Relaxed crystal structures

Ca3ZnO (Imma), relaxed in r2SCAN+rVV10:
{"group": "Imma", "cell": {"a": 6.766, "b": 9.546, "c": 6.773}, "sites": [["Ca", "4e", 0, 0.25, 0.0339], ["Ca", "8g", 0.25, 0.5171, 0.25], ["Zn", "4e", 0, 0.25, 0.5007], ["O", "4a", 0, 0, 0]]}
